Relaxed crystal structures

Be12BC7 (R-3), relaxed in r2SCAN:
{"group": "R-3", "cell": {"a": 10.914, "c": 7.917}, "sites": [["C", "6c", 0, 0, 0.0907], ["B", "6c", 0, 0, 0.2738], ["C", "18f", 0.3046, 0.0751, 0.0008], ["C", "18f", 0.5388, 0.385, -0.0122], ["Be", "18f", 0.3134, 0.0822, 0.2582], ["Be", "18f", 0.6943, 0.9265, 0.252], ["Be", "18f", 0.5383, 0.3819, 0.2302], ["Be", "18f", 0.4648, 0.6135, 0.2478]]}

B3C17 (R-3), relaxed in r2SCAN:
{"group": "R-3", "cell": {"a": 6.747, "c": 19.135}, "sites": [["C", "6c", 0, 0, 0.1807], ["C", "6c", 0, 0, 0.2638], ["C", "18f", 0.4305, 0.1388, 0.0405], ["C", "18f", 0.5688, 0.8509, 0.0399], ["C", "18f", 0.4295, 0.1418, 0.1791], ["C", "18f", 0.5701, 0.8559, 0.1812], ["B", "18f", 0.3894, 0.1103, 0.2593], ["C", "18f", 0.5706, 0.8553, 0.2647]]}

CoAl7O12 (R-3), relaxed in r2SCAN:
{"group": "R-3", "cell": {"a": 9.521, "c": 12.997}, "sites": [["Co", "6c", 0, 0, 0.155], ["Al", "6c", 0, 0, 0.3533], ["Al", "18f", -0.0009, 0.4985, 0.1491], ["Al", "18f", -0.0019, 0.4971, 0.3521], ["O", "18f", -0.0007, 0.3474, 0.7495], ["O", "18f", 0.0006, 0.154, 0.251], ["O", "18f", 0.0123, 0.18, 0.5832], ["O", "18f", 0.0131, 0.8305, 0.0838]]}

Os3Si4P3 (Im-3m), relaxed in r2SCAN:
{"group": "Im-3m", "cell": {"a": 8.373}, "sites": [["Os", "12e", 0.3444, 0, 0], ["P", "12d", 0.25, 0, 0.5], ["Si", "16f", 0.1657, 0.1657, 0.1657]]}

Be12CON6 (R-3), relaxed in r2SCAN:
{"group": "R-3", "cell": {"a": 8.988, "c": 11.764}, "sites": [["C", "6c", 0, 0, 0.1432], ["O", "6c", 0, 0, 0.3905], ["N", "18f", 0.0068, 0.5045, 0.1377], ["N", "18f", 0.0095, 0.5066, 0.3601], ["Be", "18f", -0.0057, 0.3461, 0.7437], ["Be", "18f", -0.001, 0.1564, 0.2327], ["Be", "18f", 0.0252, 0.1865, 0.5779], ["Be", "18f", 0.0178, 0.8309, 0.0818]]}

Be3N2 (R-3c), relaxed in r2SCAN:
{"group": "R-3c", "cell": {"a": 4.47, "c": 11.492}, "sites": [["N", "12c", 0, 0, 0.3628], ["Be", "18e", 0.2926, 0, 0.25]]}

Al7CrO12 (R-3), relaxed in r2SCAN:
{"group": "R-3", "cell": {"a": 9.579, "c": 13.072}, "sites": [["Cr", "6c", 0, 0, 0.1506], ["Al", "6c", 0, 0, 0.3535], ["Al", "18f", 0.0014, 0.5005, 0.1484], ["Al", "18f", 0.0006, 0.499, 0.3514], ["O", "18f", 0, 0.3468, 0.7513], ["O", "18f", 0.0022, 0.1566, 0.2524], ["O", "18f", 0.013, 0.1786, 0.5832], ["O", "18f", 0.0144, 0.8272, 0.0814]]}

Co7AlO12 (R-3), relaxed in r2SCAN:
{"group": "R-3", "cell": {"a": 9.512, "c": 12.925}, "sites": [["Al", "6c", 0, 0, 0.1486], ["Co", "6c", 0, 0, 0.3469], ["Co", "18f", -0.0001, 0.5014, 0.1518], ["Co", "18f", 0.0016, 0.5012, 0.3467], ["O", "18f", -0.0005, 0.3472, 0.7499], ["O", "18f", -0.0023, 0.15, 0.249], ["O", "18f", 0.016, 0.1818, 0.5832], ["O", "18f", 0.0157, 0.8355, 0.0831]]}

Al8Si3C9 (R-3), relaxed in r2SCAN:
{"group": "R-3", "cell": {"a": 5.636, "c": 47.483}, "sites": [["Al", "6c", 0, 0, 0.3325], ["Al", "6c", 0, 0, 0.1673], ["C", "18f", 0.3502, 0.0024, 0.0303], ["Si", "18f", 0.67, -0.0047, 0.0441], ["C", "18f", 0.6625, -0.0085, 0.0831], ["Al", "18f", 0.3367, 0.0109, 0.0902], ["Al", "18f", 0.644, -0.0257, 0.129], ["C", "18f", 0.3361, 0.0237, 0.138]]}
